Relaxed structures from a DFT study of Bi on Si's site next to C on Si's site in Si (Fd-3m)

They can include metastable forms, forms that only their symmetry keeps from distorting, and reference structures, such as a clean host or a free molecule. Many lattices were held, and may come from another functional. Learned potentials proposed many of the starting structures, and made any amorphous part.

A supercell with the defect (1 Bi, 1 C and 62 Si atoms, charge -1), relaxed in r2SCAN:
64
Lattice="10.8884 0 0 0 0 10.8885 0 -10.8885 0" pbc="T T T"
Si 0.682 -10.202 0.687
Si 6.115 -10.218 0.694
Si 8.773 -7.56 0.728
Si 3.298 -7.393 0.695
Si 6.131 -4.762 0.687
Si 8.94 -2.147 0.695
Si 3.41 -2.035 0.708
C 1.042 -4.403 1.105
Si 4.725 -8.796 2.028
Si 1.942 -5.815 1.965
Si 10.519 -3.502 1.965
Si 7.537 -0.719 2.028
Si 10.222 -8.83 2.05
Si 7.502 -6.112 2.05
Si 4.795 -3.379 2.059
Si 2.066 -0.651 2.058
Si 0.7 -7.39 3.34
Si 8.942 -4.744 3.339
Si 3.411 -10.177 3.416
Si 8.863 -10.212 3.39
Si 6.121 -7.469 3.39
Si 3.409 -4.731 3.403
Si 0.714 -2.034 3.404
Si 6.156 -2.033 3.417
Si 7.476 -8.857 4.732
Si 2.035 -8.8 4.742
Si 4.761 -6.112 4.734
Si 7.532 -3.41 4.742
Si 10.221 -0.682 4.734
Si 10.208 -6.124 4.768
Si 2.058 -3.386 4.782
Si 4.764 -0.68 4.775
Si 0.679 -10.24 6.108
Si 6.127 -10.206 6.127
Si 3.417 -7.466 6.109
Si 8.83 -7.502 6.103
Si 0.682 -4.762 6.139
Si 6.091 -4.764 6.108
Si 8.868 -2.027 6.109
Si 3.401 -2.043 6.164
Si 10.176 -8.913 7.43
Si 7.418 -6.157 7.429
Si 4.748 -8.853 7.479
Si 2.061 -6.13 7.482
Si 4.719 -3.424 7.545
Si 10.203 -3.384 7.483
Si 2.02 -0.726 7.545
Si 7.48 -0.697 7.479
Si 0.751 -7.651 8.686
Si 8.678 -4.693 8.683
Si 8.837 -10.235 8.85
Si 3.404 -10.224 8.859
Si 6.098 -7.495 8.85
Si 6.109 -2.04 8.86
Si 3.303 -4.77 8.967
Si 0.674 -2.141 8.967
Si 2.051 -8.859 10.194
Si 7.466 -8.867 10.198
Si 4.752 -6.129 10.224
Si 7.474 -3.393 10.193
Si 4.76 -0.684 10.216
Si 10.203 -0.692 10.224
Bi 10.41 -5.918 10.265
Si 1.928 -3.517 10.526

A supercell with the defect (1 Bi, 1 C and 62 Si atoms, charge -1), relaxed in HSE06:
64
Lattice="10.8884 0 0 0 0 10.8885 0 -10.8885 0" pbc="T T T"
Si 0.683 -10.204 0.687
Si 6.115 -10.218 0.694
Si 8.781 -7.552 0.72
Si 3.296 -7.391 0.695
Si 6.13 -4.762 0.686
Si 8.942 -2.149 0.695
Si 3.409 -2.036 0.708
C 1.044 -4.402 1.11
Si 4.725 -8.794 2.027
Si 10.223 -8.827 2.047
Si 7.506 -6.11 2.047
Si 1.94 -5.811 1.965
Si 10.523 -3.504 1.965
Si 7.538 -0.72 2.027
Si 4.794 -3.379 2.059
Si 2.066 -0.651 2.059
Si 0.701 -7.389 3.34
Si 8.944 -4.743 3.339
Si 3.412 -10.177 3.418
Si 8.864 -10.21 3.389
Si 6.122 -7.468 3.389
Si 3.41 -4.731 3.404
Si 0.714 -2.034 3.405
Si 6.156 -2.032 3.418
Si 7.476 -8.856 4.731
Si 2.035 -8.8 4.743
Si 4.762 -6.111 4.733
Si 7.533 -3.409 4.742
Si 10.221 -0.681 4.733
Si 10.209 -6.124 4.767
Si 2.058 -3.386 4.783
Si 4.764 -0.68 4.776
Si 0.681 -10.242 6.109
Si 6.126 -10.206 6.127
Si 3.418 -7.465 6.11
Si 8.83 -7.502 6.102
Si 0.682 -4.763 6.14
Si 6.09 -4.763 6.108
Si 8.868 -2.027 6.109
Si 3.401 -2.043 6.166
Si 10.175 -8.915 7.427
Si 7.416 -6.158 7.426
Si 4.748 -8.853 7.479
Si 2.06 -6.131 7.483
Si 4.716 -3.425 7.547
Si 10.202 -3.385 7.483
Si 2.019 -0.728 7.547
Si 7.48 -0.697 7.479
Si 0.745 -7.651 8.686
Si 8.678 -4.698 8.682
Si 3.403 -10.224 8.86
Si 8.837 -10.236 8.85
Si 6.097 -7.495 8.851
Si 6.108 -2.041 8.86
Si 3.299 -4.772 8.971
Si 0.672 -2.145 8.971
Si 2.05 -8.857 10.194
Si 7.467 -8.866 10.198
Si 4.752 -6.13 10.224
Si 7.475 -3.394 10.193
Si 4.76 -0.684 10.217
Si 10.203 -0.692 10.224
Bi 10.417 -5.911 10.257
Si 1.924 -3.521 10.533

A supercell with the defect (1 Bi, 1 C and 62 Si atoms, charge -1), relaxed in PBEsol:
64
Lattice="10.8884 0 0 0 0 10.8885 0 -10.8885 0" pbc="T T T"
Si 0.683 -10.205 0.691
Si 6.119 -10.213 0.698
Si 8.799 -7.536 0.721
Si 3.291 -7.396 0.701
Si 6.129 -4.763 0.692
Si 8.937 -2.155 0.701
Si 3.409 -2.039 0.707
C 1.001 -4.444 1.07
Si 4.725 -8.796 2.028
Si 10.228 -8.825 2.05
Si 7.51 -6.107 2.05
Si 1.933 -5.825 1.964
Si 10.509 -3.511 1.964
Si 7.536 -0.72 2.028
Si 4.796 -3.377 2.061
Si 2.07 -0.651 2.059
Si 0.704 -7.392 3.345
Si 8.941 -4.74 3.345
Si 3.413 -10.176 3.42
Si 8.861 -10.206 3.383
Si 6.126 -7.471 3.384
Si 3.402 -4.729 3.397
Si 0.715 -2.041 3.398
Si 6.156 -2.031 3.421
Si 7.475 -8.858 4.731
Si 2.037 -8.8 4.746
Si 4.765 -6.111 4.722
Si 7.533 -3.407 4.746
Si 10.222 -0.679 4.722
Si 10.208 -6.124 4.772
Si 2.056 -3.388 4.783
Si 4.763 -0.68 4.78
Si 0.68 -10.241 6.11
Si 6.128 -10.205 6.13
Si 3.424 -7.463 6.107
Si 8.828 -7.505 6.107
Si 0.683 -4.763 6.145
Si 6.09 -4.763 6.109
Si 8.872 -2.022 6.107
Si 3.4 -2.044 6.168
Si 10.172 -8.918 7.433
Si 7.412 -6.162 7.431
Si 4.749 -8.852 7.481
Si 2.068 -6.128 7.482
Si 4.717 -3.427 7.55
Si 10.206 -3.378 7.482
Si 2.016 -0.728 7.549
Si 7.482 -0.697 7.48
Si 0.766 -7.663 8.678
Si 8.664 -4.676 8.674
Si 3.402 -10.223 8.857
Si 8.836 -10.237 8.856
Si 6.096 -7.497 8.856
Si 6.108 -2.04 8.858
Si 3.299 -4.771 8.972
Si 0.672 -2.145 8.973
Si 2.053 -8.865 10.197
Si 7.477 -8.856 10.201
Si 4.751 -6.131 10.23
Bi 10.445 -5.881 10.246
Si 7.466 -3.39 10.197
Si 4.763 -0.679 10.214
Si 10.201 -0.694 10.231
Si 1.919 -3.526 10.519

A supercell with the defect (1 Bi, 1 C and 62 Si atoms, charge -1), relaxed in RPBE:
64
Lattice="10.8884 0 0 0 0 10.8885 0 -10.8885 0" pbc="T T T"
Si 0.683 -10.205 0.689
Si 6.118 -10.215 0.697
Si 8.789 -7.544 0.722
Si 3.295 -7.397 0.701
Si 6.129 -4.763 0.69
Si 8.936 -2.149 0.7
Si 3.411 -2.036 0.706
C 1.018 -4.427 1.087
Si 4.726 -8.797 2.028
Si 10.226 -8.826 2.049
Si 7.507 -6.109 2.049
Si 1.94 -5.827 1.968
Si 10.507 -3.505 1.968
Si 7.536 -0.718 2.028
Si 4.795 -3.379 2.06
Si 2.068 -0.652 2.059
Si 0.703 -7.393 3.344
Si 8.939 -4.741 3.344
Si 3.412 -10.177 3.419
Si 8.862 -10.207 3.385
Si 6.125 -7.47 3.386
Si 3.407 -4.731 3.402
Si 0.714 -2.037 3.402
Si 6.156 -2.032 3.419
Si 7.475 -8.857 4.731
Si 2.035 -8.801 4.746
Si 4.765 -6.112 4.727
Si 7.532 -3.409 4.746
Si 10.221 -0.679 4.727
Si 10.208 -6.124 4.77
Si 2.056 -3.388 4.784
Si 4.763 -0.681 4.778
Si 0.681 -10.241 6.11
Si 6.127 -10.206 6.128
Si 3.422 -7.464 6.107
Si 8.829 -7.503 6.106
Si 0.682 -4.763 6.142
Si 6.091 -4.763 6.109
Si 8.87 -2.023 6.107
Si 3.4 -2.044 6.167
Si 10.172 -8.918 7.432
Si 7.413 -6.161 7.43
Si 4.748 -8.853 7.48
Si 2.065 -6.129 7.481
Si 4.718 -3.427 7.548
Si 10.204 -3.38 7.481
Si 2.017 -0.727 7.548
Si 7.481 -0.697 7.479
Si 0.764 -7.664 8.678
Si 8.664 -4.678 8.674
Si 3.403 -10.224 8.858
Si 8.836 -10.237 8.854
Si 6.096 -7.497 8.854
Si 6.108 -2.04 8.858
Si 3.301 -4.77 8.968
Si 0.674 -2.144 8.969
Si 2.053 -8.863 10.197
Si 7.472 -8.86 10.2
Si 4.75 -6.131 10.228
Si 7.468 -3.39 10.197
Si 4.763 -0.68 10.214
Si 10.202 -0.694 10.228
Bi 10.438 -5.888 10.252
Si 1.925 -3.52 10.518
